Relaxed structures from a DFT study of an adlayer of NH2 on Si-terminated hexagonal MoSi2(10-11)

They can include metastable forms and reference structures, such as a clean host or a free molecule. Learned potentials proposed many of the starting structures, and made any amorphous part.

A slab (H16Mo18N8Si42), relaxed in rev-vdW-DF2 with the first 27 atoms held:
84
Lattice="10.3614 0 0 -1.1248 10.3002 0 0 0 22.5" pbc="T T F"
Si 4.466 0.665 6
Si 9.451 2.389 6.018
Si 7.545 4.098 6
Si 2.169 5.822 6.018
Si 0.262 7.532 6
Si 5.248 9.255 6.018
Si 1.502 1.751 6.596
Si 4.58 5.184 6.596
Si 7.659 8.617 6.596
Si 7.383 1.099 7.139
Mo 5.476 2.832 7.148
Si 0.1 4.532 7.139
Mo 8.555 6.265 7.148
Si 3.179 7.965 7.139
Mo 1.273 9.699 7.148
Mo 9.818 0.487 7.717
Mo 2.536 3.92 7.717
Mo 5.614 7.354 7.717
Si 3.408 1.566 8.296
Mo 8.417 3.292 8.287
Si 6.487 4.999 8.296
Mo 1.134 6.726 8.287
Si -0.796 8.433 8.296
Mo 4.213 10.159 8.287
Si 0.491 2.657 8.839
Si 3.57 6.09 8.839
Si 6.649 9.524 8.839
Si 7.568 7.218 9.347
Si 1.398 0.361 9.367
Si 6.359 2.126 9.419
Si 4.475 3.806 9.391
Si 9.44 5.539 9.416
Si 2.154 8.978 9.415
Si 8.717 1.454 10.066
Si 1.472 4.917 10.05
Si 4.526 8.299 10.069
Mo 5.478 5.984 10.481
Mo 8.524 9.386 10.452
Si 4.278 0.839 10.563
Mo 2.375 2.549 10.563
Si 7.363 4.238 10.605
Si 0.08 7.704 10.581
Mo 6.674 0.169 11.12
Mo 9.783 3.601 11.132
Mo 2.496 7.067 11.214
Si 0.233 1.236 11.638
Si 6.456 8.169 11.604
Mo 5.326 3.082 11.69
Mo 8.384 6.531 11.652
Mo 1.061 9.934 11.652
Si 3.39 4.731 11.763
Si 0.349 5.872 12.235
Si 3.438 9.291 12.208
Si 7.739 2.285 12.306
Si 1.377 3.699 12.676
Si 5.879 5.237 12.806
Si 2.878 1.574 12.873
Si 8.714 8.738 12.89
Si 6.956 10.275 13.275
N 7.519 5.547 13.541
N 4.462 2.08 13.588
Si 3.211 7.016 13.567
N 0.034 9.089 13.573
H 8.063 4.692 13.713
H 5.12 1.315 13.763
H 0.487 8.223 13.896
N 4.938 6.344 14.102
N 3.637 8.799 14.08
N 1.758 2.507 14.158
H 5.571 7.153 14.223
H 7.643 6.203 14.315
H 0.052 9.759 14.344
H 4.496 2.753 14.353
H 0.924 1.992 14.465
H 4.539 9.117 14.507
H 2.865 9.209 14.618
H 1.51 5.86 14.799
N 6.148 10.21 14.915
H 2.195 2.965 14.963
H 4.86 5.898 15.027
N 2.241 6.556 14.954
H 6.941 0.822 15.247
H 6.766 9.835 15.639
H 2.577 6.562 15.916

A slab (H20Mo18N10Si42), relaxed in rev-vdW-DF2 with the first 27 atoms held:
90
Lattice="10.3614 0 0 -1.1248 10.3002 0 0 0 22.5" pbc="T T F"
Si 4.466 0.665 6
Si 9.451 2.389 6.018
Si 7.545 4.098 6
Si 2.169 5.822 6.018
Si 0.262 7.532 6
Si 5.248 9.255 6.018
Si 1.502 1.751 6.596
Si 4.58 5.184 6.596
Si 7.659 8.617 6.596
Si 7.383 1.099 7.139
Mo 5.476 2.832 7.148
Si 0.1 4.532 7.139
Mo 8.555 6.265 7.148
Si 3.179 7.965 7.139
Mo 1.273 9.699 7.148
Mo 9.818 0.487 7.717
Mo 2.536 3.92 7.717
Mo 5.614 7.354 7.717
Si 3.408 1.566 8.296
Mo 8.417 3.292 8.287
Si 6.487 4.999 8.296
Mo 1.134 6.726 8.287
Si -0.796 8.433 8.296
Mo 4.213 10.159 8.287
Si 0.491 2.657 8.839
Si 3.57 6.09 8.839
Si 6.649 9.524 8.839
Si 1.402 0.364 9.363
Si 6.357 2.116 9.424
Si 4.487 3.801 9.359
Si 9.441 5.567 9.425
Si 7.563 7.235 9.367
Si 2.152 8.982 9.425
Si 8.699 1.463 10.123
Si 1.425 4.921 10.136
Si 4.523 8.315 10.101
Mo 2.389 2.568 10.466
Mo 5.473 5.986 10.464
Mo 8.537 9.427 10.471
Si 4.27 0.854 10.587
Si 7.361 4.264 10.581
Si 0.086 7.695 10.623
Mo 9.749 3.617 11.124
Mo 6.636 0.158 11.198
Mo 2.49 7.06 11.249
Si 0.316 1.343 11.614
Si 3.422 4.748 11.593
Si 6.486 8.197 11.61
Mo 5.319 3.122 11.672
Mo 8.387 6.562 11.687
Mo 1.08 10.011 11.678
Si 7.697 2.445 12.332
Si 3.412 9.294 12.255
Si 0.352 5.808 12.384
Si 2.76 1.888 12.804
Si 5.878 5.272 12.786
Si 8.911 8.743 12.797
Si 7.532 0.419 13.45
Si 0.188 3.706 13.436
N 4.404 2.162 13.542
H 4.966 1.308 13.595
N 7.498 5.585 13.561
Si 3.207 6.935 13.572
N 0.192 9.026 13.564
H 0.673 8.136 13.74
H 8.046 4.749 13.782
N 4.973 6.426 14.044
H 5.578 7.267 14.009
N 1.851 3.011 14.069
N 7.999 9.873 14.09
N 3.485 8.727 14.16
H 9.771 0.353 14.291
H 2.455 3.829 14.27
H 7.59 6.248 14.331
H 4.546 2.753 14.361
H 0.259 9.627 14.387
H 2.655 9.14 14.6
H 4.316 9.023 14.704
H 8.713 2.942 14.764
H 1.48 5.889 14.816
N 9.673 3.269 14.924
H 1.652 2.561 14.975
N 2.471 6.123 14.965
H 4.989 6.072 15.011
H 7.818 9.396 14.986
N 6.769 0.262 15.09
H 5.899 0.786 15.209
H 9.73 3.857 15.755
H 7.382 0.567 15.853
H 2.622 6.496 15.904

A slab (H20Mo18N10Si42), relaxed in rev-vdW-DF2 with the first 27 atoms held:
90
Lattice="10.3614 0 0 -1.1248 10.3002 0 0 0 22.5" pbc="T T F"
Si 4.466 0.665 6
Si 9.451 2.389 6.018
Si 7.545 4.098 6
Si 2.169 5.822 6.018
Si 0.262 7.532 6
Si 5.248 9.255 6.018
Si 1.502 1.751 6.596
Si 4.58 5.184 6.596
Si 7.659 8.617 6.596
Si 7.383 1.099 7.139
Mo 5.476 2.832 7.148
Si 0.1 4.532 7.139
Mo 8.555 6.265 7.148
Si 3.179 7.965 7.139
Mo 1.273 9.699 7.148
Mo 9.818 0.487 7.717
Mo 2.536 3.92 7.717
Mo 5.614 7.354 7.717
Si 3.408 1.566 8.296
Mo 8.417 3.292 8.287
Si 6.487 4.999 8.296
Mo 1.134 6.726 8.287
Si -0.796 8.433 8.296
Mo 4.213 10.159 8.287
Si 0.491 2.657 8.839
Si 3.57 6.09 8.839
Si 6.649 9.524 8.839
Si 1.401 0.354 9.34
Si 6.356 2.144 9.433
Si 4.472 3.816 9.37
Si 9.441 5.546 9.413
Si 7.565 7.227 9.377
Si 2.171 8.989 9.415
Si 1.493 4.881 10.024
Si 8.726 1.449 10.093
Si 4.567 8.33 10.109
Mo 2.373 2.514 10.473
Mo 5.481 5.997 10.482
Si 0.096 7.689 10.546
Mo 8.522 9.39 10.49
Si 4.273 0.86 10.588
Si 7.375 4.245 10.638
Mo 9.824 3.586 11.101
Mo 6.659 0.258 11.178
Mo 2.491 7.05 11.164
Si 0.289 1.291 11.642
Mo 5.252 3.146 11.642
Mo 1.086 9.966 11.604
Mo 8.419 6.483 11.655
Si 6.45 8.093 11.748
Si 3.225 4.662 11.821
Si 0.41 5.784 12.134
Si 3.393 9.275 12.219
Si 7.626 2.407 12.325
Si 5.799 5.266 12.818
Si 9.014 8.619 12.768
Si 2.663 1.709 12.941
Si 1.225 3.533 13.085
Si 6.257 9.854 13.367
N 4.361 2.167 13.519
Si 3.056 6.922 13.544
N 0.251 8.973 13.541
H 4.971 1.352 13.636
N 7.438 5.571 13.552
H 7.879 4.679 13.848
H 0.718 8.118 13.876
N 8.097 2.682 14.034
N 8.021 9.661 14.033
H 9.604 0.291 14.076
N 4.816 6.345 14.081
H 5.415 7.196 14.129
N 3.357 8.704 14.088
H 9.087 2.575 14.269
H 4.407 2.766 14.344
H 7.515 6.253 14.308
H 0.261 9.682 14.279
H 2.511 9.125 14.491
H 4.16 8.942 14.701
H 7.498 2.305 14.774
N 0.695 3.817 14.788
N 2.084 6.472 14.927
H -0.206 4.273 14.954
H 1.654 5.535 14.983
H 4.774 5.939 15.027
H 8.046 9.27 14.986
N 5.586 10.076 15.034
H 6.002 0.5 15.166
H 0.864 3.073 15.467
H 2.413 6.764 15.85
H 6.235 10.118 15.821

A slab (H20Mo18N10Si42), relaxed in rev-vdW-DF2 with the first 27 atoms held:
90
Lattice="10.3614 0 0 -1.1248 10.3002 0 0 0 22.5" pbc="T T F"
Si 4.466 0.665 6
Si 9.451 2.389 6.018
Si 7.545 4.098 6
Si 2.169 5.822 6.018
Si 0.262 7.532 6
Si 5.248 9.255 6.018
Si 1.502 1.751 6.596
Si 4.58 5.184 6.596
Si 7.659 8.617 6.596
Si 7.383 1.099 7.139
Mo 5.476 2.832 7.148
Si 0.1 4.532 7.139
Mo 8.555 6.265 7.148
Si 3.179 7.965 7.139
Mo 1.273 9.699 7.148
Mo 9.818 0.487 7.717
Mo 2.536 3.92 7.717
Mo 5.614 7.354 7.717
Si 3.408 1.566 8.296
Mo 8.417 3.292 8.287
Si 6.487 4.999 8.296
Mo 1.134 6.726 8.287
Si -0.796 8.433 8.296
Mo 4.213 10.159 8.287
Si 0.491 2.657 8.839
Si 3.57 6.09 8.839
Si 6.649 9.524 8.839
Si 7.566 7.23 9.345
Si 1.404 0.36 9.361
Si 6.345 2.124 9.428
Si 4.461 3.816 9.382
Si 9.453 5.553 9.428
Si 2.158 8.992 9.434
Si 8.735 1.46 10.097
Si 1.475 4.909 10.054
Si 4.5 8.348 10.13
Mo 2.343 2.569 10.465
Mo 5.469 6.003 10.466
Mo 8.544 9.407 10.452
Si 4.268 0.864 10.647
Si 7.353 4.293 10.57
Si 0.077 7.662 10.619
Mo 9.795 3.608 11.142
Mo 2.463 7.044 11.143
Mo 6.714 0.223 11.242
Si 0.335 1.291 11.62
Mo 8.354 6.549 11.628
Si 6.483 8.198 11.596
Mo 5.256 3.145 11.654
Mo 1.102 9.949 11.66
Si 3.26 4.715 11.817
Si 7.64 2.458 12.236
Si 3.481 9.291 12.313
Si 0.33 5.83 12.41
Si 1.457 3.415 12.789
Si 5.844 5.294 12.801
Si 8.947 8.682 12.771
Si 2.645 1.462 13.341
N 4.349 2.175 13.535
N 7.504 5.564 13.529
Si 3.328 7.269 13.455
N 0.199 8.981 13.508
Si 7.455 0.116 13.566
H 8.066 4.714 13.646
H 4.991 1.408 13.778
H 0.64 8.096 13.783
N 4.967 6.445 14.046
N 7.848 1.925 14.136
N 8.036 9.782 14.082
H 9.83 0.26 14.207
N 0.333 6.026 14.226
H 4.357 2.849 14.306
H 5.594 7.238 14.268
H 0.27 9.649 14.293
H 7.592 6.158 14.356
H 8.768 2.163 14.528
H -0.589 5.787 14.6
H 7.121 2.362 14.714
H 1.007 5.392 14.67
H 4.502 9.507 14.771
H 4.724 6.005 14.946
N 2.205 0.976 15.037
H 7.964 9.316 14.998
N 5.489 9.718 14.955
N 2.697 7.274 15.11
H 1.682 7.231 15.225
H 2.887 0.38 15.52
H 1.973 1.764 15.646
H 3.13 7.898 15.791
H 5.63 10.087 15.896

A slab (H20Mo18N10Si42), relaxed in rev-vdW-DF2 with the first 27 atoms held:
90
Lattice="10.3614 0 0 -1.1248 10.3002 0 0 0 22.5" pbc="T T F"
Si 4.466 0.665 6
Si 9.451 2.389 6.018
Si 7.545 4.098 6
Si 2.169 5.822 6.018
Si 0.262 7.532 6
Si 5.248 9.255 6.018
Si 1.502 1.751 6.596
Si 4.58 5.184 6.596
Si 7.659 8.617 6.596
Si 7.383 1.099 7.139
Mo 5.476 2.832 7.148
Si 0.1 4.532 7.139
Mo 8.555 6.265 7.148
Si 3.179 7.965 7.139
Mo 1.273 9.699 7.148
Mo 9.818 0.487 7.717
Mo 2.536 3.92 7.717
Mo 5.614 7.354 7.717
Si 3.408 1.566 8.296
Mo 8.417 3.292 8.287
Si 6.487 4.999 8.296
Mo 1.134 6.726 8.287
Si -0.796 8.433 8.296
Mo 4.213 10.159 8.287
Si 0.491 2.657 8.839
Si 3.57 6.09 8.839
Si 6.649 9.524 8.839
Si 7.564 7.232 9.346
Si 1.403 0.36 9.363
Si 6.346 2.123 9.428
Si 4.462 3.816 9.38
Si 9.45 5.554 9.428
Si 2.158 8.995 9.432
Si 8.735 1.456 10.098
Si 1.468 4.914 10.058
Si 4.499 8.348 10.129
Mo 2.343 2.574 10.465
Mo 5.466 6.003 10.47
Mo 8.546 9.404 10.455
Si 4.268 0.869 10.645
Si 7.353 4.293 10.569
Si 0.078 7.649 10.625
Mo 9.796 3.604 11.134
Mo 2.462 7.052 11.126
Mo 6.714 0.22 11.243
Si 0.335 1.293 11.624
Mo 8.348 6.549 11.627
Si 6.478 8.195 11.604
Mo 5.259 3.145 11.652
Mo 1.104 9.956 11.658
Si 3.269 4.726 11.796
Si 7.641 2.462 12.234
Si 3.484 9.295 12.313
Si 0.273 5.768 12.467
Si 1.475 3.425 12.784
Si 5.854 5.285 12.809
Si 8.979 8.665 12.772
Si 2.65 1.467 13.339
Si 3.308 7.276 13.428
N 4.355 2.175 13.534
N 7.492 5.594 13.537
N 0.217 8.994 13.527
Si 7.479 0.115 13.56
H 8.129 4.809 13.709
H 4.999 1.407 13.77
H 0.83 8.214 13.787
N 7.874 1.927 14.124
N 4.912 6.39 14.07
N 8.061 9.776 14.074
H 9.851 0.258 14.197
H 4.369 2.845 14.309
N 0.079 5.734 14.266
H 7.604 6.254 14.306
H 0.266 9.688 14.29
H 5.528 7.171 14.358
H 8.798 2.18 14.499
H 7.154 2.364 14.711
H -0.087 6.628 14.734
H 0.76 5.174 14.786
H 4.531 9.508 14.767
H 4.662 5.894 14.937
N 2.204 0.983 15.034
N 2.507 7.463 15.004
H 7.982 9.319 14.994
N 5.517 9.721 14.956
H 1.981 6.666 15.366
H 2.863 0.356 15.51
H 1.992 1.77 15.652
H 3.044 7.889 15.76
H 5.646 10.109 15.892

A slab (H24Mo18N12Si42), relaxed in rev-vdW-DF2 with the first 27 atoms held:
96
Lattice="10.3614 0 0 -1.1248 10.3002 0 0 0 22.5" pbc="T T F"
Si 4.466 0.665 6
Si 9.451 2.389 6.018
Si 7.545 4.098 6
Si 2.169 5.822 6.018
Si 0.262 7.532 6
Si 5.248 9.255 6.018
Si 1.502 1.751 6.596
Si 4.58 5.184 6.596
Si 7.659 8.617 6.596
Si 7.383 1.099 7.139
Mo 5.476 2.832 7.148
Si 0.1 4.532 7.139
Mo 8.555 6.265 7.148
Si 3.179 7.965 7.139
Mo 1.273 9.699 7.148
Mo 9.818 0.487 7.717
Mo 2.536 3.92 7.717
Mo 5.614 7.354 7.717
Si 3.408 1.566 8.296
Mo 8.417 3.292 8.287
Si 6.487 4.999 8.296
Mo 1.134 6.726 8.287
Si -0.796 8.433 8.296
Mo 4.213 10.159 8.287
Si 0.491 2.657 8.839
Si 3.57 6.09 8.839
Si 6.649 9.524 8.839
Si 1.4 0.36 9.337
Si 6.363 2.105 9.427
Si 4.478 3.817 9.36
Si 9.454 5.549 9.413
Si 7.568 7.231 9.351
Si 2.166 8.987 9.422
Si 1.47 4.897 10.048
Si 8.738 1.435 10.093
Si 4.532 8.328 10.095
Mo 2.369 2.553 10.456
Mo 5.462 6.004 10.46
Mo 8.535 9.399 10.477
Si 4.268 0.878 10.634
Si 7.339 4.322 10.602
Si 0.093 7.676 10.584
Mo 9.787 3.594 11.084
Mo 2.512 7.038 11.18
Mo 6.68 0.208 11.298
Si 6.512 8.194 11.55
Mo 1.08 9.986 11.617
Si 0.321 1.312 11.669
Mo 5.263 3.154 11.669
Si 3.292 4.673 11.735
Mo 8.383 6.504 11.677
Si 7.653 2.465 12.193
Si 0.403 5.757 12.222
Si 3.385 9.26 12.258
Si 8.951 8.654 12.786
Si 1.088 3.415 13.077
Si 2.565 1.528 13.333
H 4.928 1.258 13.39
H 5.684 7.158 13.371
N 4.31 2.082 13.493
Si 5.904 4.764 13.46
Si 3.27 6.846 13.507
N 0.232 8.939 13.485
Si 7.524 0.237 13.601
H 8.306 4.674 13.578
N 7.604 5.427 13.579
H 0.73 8.046 13.594
N 5.096 6.463 13.884
N 8.041 2.023 14.034
N 3.445 8.616 14.121
N 8.027 9.701 14.144
H 8.991 2.319 14.348
H 0.406 9.552 14.302
H 9.824 0.148 14.377
H 4.576 2.548 14.367
H 7.797 6.028 14.386
H 2.606 8.987 14.586
H 7.343 2.465 14.656
N 0.29 3.524 14.745
H 4.279 8.889 14.679
H 1.822 5.441 14.794
H -0.186 4.418 14.916
N 2.632 6.043 14.947
H 5.236 6.606 14.896
H 7.892 9.158 15.008
N 2.285 0.916 15.056
N 5.725 4.091 15.147
N 5.579 10.135 15.166
H 5.866 0.409 15.309
H 1.497 1.349 15.54
H 0.917 3.36 15.54
H 4.773 4.212 15.517
H 3.091 0.97 15.686
H 6.353 4.516 15.836
H 2.492 6.614 15.781
H 7.296 0.004 15.986

A slab (H24Mo18N12Si42), relaxed in rev-vdW-DF2 with the first 27 atoms held:
96
Lattice="10.3614 0 0 -1.1248 10.3002 0 0 0 22.5" pbc="T T F"
Si 4.466 0.665 6
Si 9.451 2.389 6.018
Si 7.545 4.098 6
Si 2.169 5.822 6.018
Si 0.262 7.532 6
Si 5.248 9.255 6.018
Si 1.502 1.751 6.596
Si 4.58 5.184 6.596
Si 7.659 8.617 6.596
Si 7.383 1.099 7.139
Mo 5.476 2.832 7.148
Si 0.1 4.532 7.139
Mo 8.555 6.265 7.148
Si 3.179 7.965 7.139
Mo 1.273 9.699 7.148
Mo 9.818 0.487 7.717
Mo 2.536 3.92 7.717
Mo 5.614 7.354 7.717
Si 3.408 1.566 8.296
Mo 8.417 3.292 8.287
Si 6.487 4.999 8.296
Mo 1.134 6.726 8.287
Si -0.796 8.433 8.296
Mo 4.213 10.159 8.287
Si 0.491 2.657 8.839
Si 3.57 6.09 8.839
Si 6.649 9.524 8.839
Si 7.569 7.23 9.325
Si 1.405 0.36 9.356
Si 6.357 2.106 9.424
Si 4.468 3.811 9.363
Si 9.462 5.55 9.422
Si 2.154 8.982 9.428
Si 1.479 4.906 10.04
Si 8.739 1.451 10.093
Si 4.52 8.325 10.091
Mo 2.35 2.567 10.475
Mo 5.457 5.998 10.452
Mo 8.529 9.404 10.466
Si 4.253 0.867 10.634
Si 7.344 4.319 10.589
Si 0.087 7.656 10.632
Mo 9.804 3.612 11.113
Mo 2.517 7.033 11.177
Mo 6.676 0.213 11.292
Si 6.51 8.224 11.514
Si 0.328 1.296 11.641
Mo 8.346 6.524 11.615
Mo 1.078 9.945 11.639
Mo 5.281 3.139 11.66
Si 3.307 4.67 11.736
Si 7.668 2.469 12.191
Si 3.384 9.244 12.264
Si 0.346 5.824 12.42
Si 1.469 3.457 12.797
Si 8.926 8.666 12.771
Si 2.629 1.468 13.308
H 5.801 7.105 13.287
H 5.004 1.244 13.38
Si 5.958 4.716 13.445
N 4.363 2.051 13.482
H 8.372 4.698 13.536
N 7.635 5.418 13.528
Si 3.37 6.812 13.498
N 0.173 8.995 13.523
Si 7.49 0.224 13.599
N 5.194 6.441 13.818
H 0.601 8.111 13.839
N 8.133 1.976 14.016
N 3.459 8.574 14.115
H 9.132 2.168 14.175
N 0.22 6.114 14.238
N 7.91 9.575 14.182
H 0.229 9.696 14.283
H 4.59 2.502 14.372
H 7.763 6.006 14.358
H 9.617 6.339 14.484
H 2.578 8.856 14.56
H 8.57 10.224 14.636
H 7.55 2.467 14.716
H 4.251 8.884 14.715
H 2.728 5.013 14.846
H 0.5 5.293 14.781
H 5.307 6.603 14.83
H 7.633 8.904 14.912
N 2.175 1.019 15.026
N 2.957 6 15.036
N 5.862 4.068 15.141
N 5.502 10.212 15.155
H 5.793 0.497 15.275
H 2.08 6.391 15.395
H 2.891 0.55 15.594
H 1.838 1.824 15.561
H 4.921 4.106 15.551
H 6.46 4.572 15.804
H 7.204 0.064 15.989

A slab (H24Mo18N12Si42), relaxed in rev-vdW-DF2 with the first 27 atoms held:
96
Lattice="10.3614 0 0 -1.1248 10.3002 0 0 0 22.5" pbc="T T F"
Si 4.466 0.665 6
Si 9.451 2.389 6.018
Si 7.545 4.098 6
Si 2.169 5.822 6.018
Si 0.262 7.532 6
Si 5.248 9.255 6.018
Si 1.502 1.751 6.596
Si 4.58 5.184 6.596
Si 7.659 8.617 6.596
Si 7.383 1.099 7.139
Mo 5.476 2.832 7.148
Si 0.1 4.532 7.139
Mo 8.555 6.265 7.148
Si 3.179 7.965 7.139
Mo 1.273 9.699 7.148
Mo 9.818 0.487 7.717
Mo 2.536 3.92 7.717
Mo 5.614 7.354 7.717
Si 3.408 1.566 8.296
Mo 8.417 3.292 8.287
Si 6.487 4.999 8.296
Mo 1.134 6.726 8.287
Si -0.796 8.433 8.296
Mo 4.213 10.159 8.287
Si 0.491 2.657 8.839
Si 3.57 6.09 8.839
Si 6.649 9.524 8.839
Si 7.567 7.231 9.324
Si 1.405 0.36 9.353
Si 6.356 2.106 9.425
Si 4.468 3.811 9.365
Si 9.459 5.55 9.421
Si 2.152 8.981 9.429
Si 1.476 4.911 10.045
Si 8.738 1.448 10.091
Si 4.518 8.325 10.093
Mo 2.351 2.568 10.471
Mo 5.455 5.999 10.454
Mo 8.531 9.403 10.463
Si 4.257 0.87 10.633
Si 7.343 4.321 10.588
Si 0.087 7.641 10.642
Mo 9.804 3.605 11.099
Mo 2.518 7.036 11.193
Mo 6.679 0.216 11.299
Si 6.509 8.227 11.517
Si 0.328 1.296 11.638
Mo 8.338 6.522 11.613
Mo 1.08 9.949 11.637
Mo 5.281 3.145 11.667
Si 3.307 4.67 11.734
Si 7.67 2.477 12.19
Si 3.386 9.25 12.273
Si 0.302 5.773 12.465
Si 1.461 3.455 12.786
Si 8.935 8.662 12.763
Si 2.617 1.471 13.305
H 5.8 7.114 13.269
H 4.996 1.249 13.393
Si 5.982 4.724 13.449
N 4.353 2.055 13.485
N 7.643 5.443 13.532
Si 3.37 6.81 13.493
N 0.194 8.981 13.506
Si 7.518 0.24 13.596
H 8.409 4.763 13.633
H 0.703 8.113 13.706
N 5.205 6.456 13.827
N 8.132 2.004 14.015
N 3.479 8.561 14.142
H 9.125 2.217 14.183
N 0.042 5.903 14.249
N 7.962 9.622 14.167
H 7.763 6.088 14.319
H 0.281 9.647 14.294
H 4.561 2.502 14.379
H -0.564 6.691 14.487
H 2.611 8.842 14.612
H 8.637 10.298 14.557
H 7.534 2.5 14.7
H 4.287 8.877 14.716
H 2.59 4.967 14.787
H 0.881 5.945 14.838
H 5.393 6.646 14.824
H 7.725 8.988 14.943
N 2.174 1.003 15.027
N 2.808 5.957 14.951
N 5.921 4.073 15.148
N 5.545 10.203 15.16
H 5.829 0.477 15.279
H 2.912 0.577 15.601
H 1.79 1.79 15.556
H 4.994 3.965 15.568
H 6.488 4.595 15.824
H 3.371 6.053 15.799
H 7.252 0.083 15.985

A slab (H24Mo18N12Si42), relaxed in rev-vdW-DF2 with the first 27 atoms held:
96
Lattice="10.3614 0 0 -1.1248 10.3002 0 0 0 22.5" pbc="T T F"
Si 4.466 0.665 6
Si 9.451 2.389 6.018
Si 7.545 4.098 6
Si 2.169 5.822 6.018
Si 0.262 7.532 6
Si 5.248 9.255 6.018
Si 1.502 1.751 6.596
Si 4.58 5.184 6.596
Si 7.659 8.617 6.596
Si 7.383 1.099 7.139
Mo 5.476 2.832 7.148
Si 0.1 4.532 7.139
Mo 8.555 6.265 7.148
Si 3.179 7.965 7.139
Mo 1.273 9.699 7.148
Mo 9.818 0.487 7.717
Mo 2.536 3.92 7.717
Mo 5.614 7.354 7.717
Si 3.408 1.566 8.296
Mo 8.417 3.292 8.287
Si 6.487 4.999 8.296
Mo 1.134 6.726 8.287
Si -0.796 8.433 8.296
Mo 4.213 10.159 8.287
Si 0.491 2.657 8.839
Si 3.57 6.09 8.839
Si 6.649 9.524 8.839
Si 7.567 7.23 9.326
Si 1.407 0.358 9.35
Si 6.355 2.104 9.427
Si 4.469 3.812 9.366
Si 9.461 5.552 9.42
Si 2.154 8.981 9.428
Si 1.479 4.91 10.041
Si 8.735 1.452 10.098
Si 4.516 8.326 10.094
Mo 2.352 2.569 10.465
Mo 5.453 5.998 10.457
Mo 8.526 9.404 10.473
Si 4.254 0.872 10.643
Si 7.34 4.317 10.588
Si 0.086 7.654 10.632
Mo 9.802 3.615 11.103
Mo 2.515 7.037 11.189
Mo 6.68 0.212 11.295
Si 6.503 8.215 11.512
Si 0.342 1.298 11.618
Mo 8.347 6.517 11.611
Mo 1.077 9.943 11.633
Mo 5.28 3.135 11.673
Si 3.308 4.676 11.738
Si 7.667 2.469 12.195
Si 3.389 9.264 12.26
Si 0.343 5.81 12.424
Si 1.464 3.456 12.78
Si 8.926 8.64 12.773
Si 2.604 1.465 13.298
H 5.786 7.076 13.275
H 4.982 1.329 13.539
N 4.311 2.108 13.486
Si 5.942 4.723 13.464
H 8.345 4.692 13.516
N 7.626 5.431 13.521
Si 3.364 6.831 13.521
N 0.167 8.996 13.524
Si 7.526 0.204 13.589
N 5.186 6.433 13.844
H 0.625 8.13 13.836
H 9.374 1.986 13.881
N 8.35 1.873 13.964
N 3.483 8.619 14.093
N 7.858 9.437 14.21
H 4.411 2.708 14.317
N 0.216 6.043 14.253
H 0.215 9.706 14.277
H 7.765 5.973 14.381
H 9.64 6.366 14.497
H 2.61 8.881 14.567
H 0.386 5.16 14.747
H 4.275 8.924 14.692
H 8.029 2.372 14.803
H 5.323 6.654 14.843
H 7.494 8.702 14.832
H 8.487 10.011 14.79
N 2.149 1.01 15.017
N 5.629 4.13 15.128
H 3.14 5.099 15.105
N 2.955 6.108 15.089
N 6.641 0.012 15.15
H 5.78 0.555 15.255
H 1.95 6.222 15.264
H 6.072 3.265 15.435
H 2.869 0.538 15.578
H 1.832 1.822 15.554
H 5.525 4.758 15.926
H 7.194 0.135 16.003

A slab (H26Mo18N13Si42), relaxed in rev-vdW-DF2 with the first 27 atoms held:
99
Lattice="10.3614 0 0 -1.1248 10.3002 0 0 0 22.5" pbc="T T F"
Si 4.466 0.665 6
Si 9.451 2.389 6.018
Si 7.545 4.098 6
Si 2.169 5.822 6.018
Si 0.262 7.532 6
Si 5.248 9.255 6.018
Si 1.502 1.751 6.596
Si 4.58 5.184 6.596
Si 7.659 8.617 6.596
Si 7.383 1.099 7.139
Mo 5.476 2.832 7.148
Si 0.1 4.532 7.139
Mo 8.555 6.265 7.148
Si 3.179 7.965 7.139
Mo 1.273 9.699 7.148
Mo 9.818 0.487 7.717
Mo 2.536 3.92 7.717
Mo 5.614 7.354 7.717
Si 3.408 1.566 8.296
Mo 8.417 3.292 8.287
Si 6.487 4.999 8.296
Mo 1.134 6.726 8.287
Si -0.796 8.433 8.296
Mo 4.213 10.159 8.287
Si 0.491 2.657 8.839
Si 3.57 6.09 8.839
Si 6.649 9.524 8.839
Si 1.414 0.364 9.325
Si 4.478 3.803 9.345
Si 7.564 7.23 9.319
Si 6.364 2.105 9.421
Si 9.458 5.548 9.414
Si 2.159 8.971 9.42
Si 8.729 1.46 10.091
Si 1.462 4.887 10.066
Si 4.52 8.317 10.085
Mo 2.372 2.542 10.469
Mo 5.445 5.985 10.457
Mo 8.535 9.418 10.466
Si 4.279 0.861 10.625
Si 7.348 4.315 10.589
Si 0.087 7.653 10.623
Mo 9.81 3.619 11.142
Mo 2.516 7.006 11.21
Mo 6.674 0.213 11.307
Si 6.503 8.228 11.519
Si 0.299 1.23 11.624
Si 3.365 4.688 11.622
Mo 8.331 6.538 11.612
Mo 1.103 9.954 11.595
Mo 5.284 3.147 11.667
Si 7.662 2.477 12.226
Si 3.388 9.239 12.277
Si 0.28 5.812 12.407
Si 8.927 8.683 12.76
Si 0.852 3.027 13.172
Si 2.619 1.461 13.324
H 5.817 7.128 13.285
H 4.978 1.262 13.389
Si 5.983 4.74 13.436
N 4.344 2.08 13.48
H 8.388 4.695 13.517
N 7.657 5.42 13.527
Si 3.394 6.787 13.477
N 0.21 8.984 13.455
Si 7.488 0.234 13.622
H 0.727 8.107 13.583
N 5.221 6.463 13.834
N 7.944 2.008 14.074
N 8.03 9.757 14.116
N 0.094 6.03 14.216
N 3.46 8.526 14.151
H 9.822 0.235 14.26
H 0.381 9.6 14.272
H 4.572 2.529 14.371
H 7.837 6 14.352
H -0.573 6.775 14.417
H 8.874 2.296 14.458
H 7.214 2.476 14.647
H 2.593 8.824 14.616
H 2.549 4.909 14.739
H 4.274 8.82 14.729
N 0.187 3.276 14.824
H 0.953 6.174 14.763
H 5.405 6.649 14.832
H -0.103 4.268 14.939
N 2.824 5.881 14.904
N 2.413 0.822 15.048
H 7.967 9.261 15.017
N 5.883 4.079 15.139
N 5.58 10.056 15.19
H 5.866 0.32 15.363
H 3.272 0.677 15.587
H 0.779 3.011 15.616
H 4.948 4.055 15.557
H 1.75 1.304 15.655
H 6.497 4.542 15.816
H 3.364 5.946 15.769
H 6.189 10.227 15.998
